Relaxed crystal structures

SrCo2Si2 (I4/mmm), relaxed in r2SCAN+rVV10:
{"group": "I4/mmm", "cell": {"a": 3.9, "c": 10.705}, "sites": [["Sr", "2a", 0, 0, 0], ["Co", "4d", 0, 0.5, 0.25], ["Si", "4e", 0, 0, 0.3532]]}

SrCo2Ge2 (I4/mmm), relaxed in r2SCAN+rVV10:
{"group": "I4/mmm", "cell": {"a": 4.079, "c": 10.598}, "sites": [["Sr", "2a", 0, 0, 0], ["Co", "4d", 0, 0.5, 0.25], ["Ge", "4e", 0, 0, 0.3612]]}

CaCo2Ge2 (I4/mmm), relaxed in r2SCAN+rVV10:
{"group": "I4/mmm", "cell": {"a": 3.921, "c": 10.255}, "sites": [["Ca", "2a", 0, 0, 0], ["Co", "4d", 0, 0.5, 0.25], ["Ge", "4e", 0, 0, 0.3681]]}
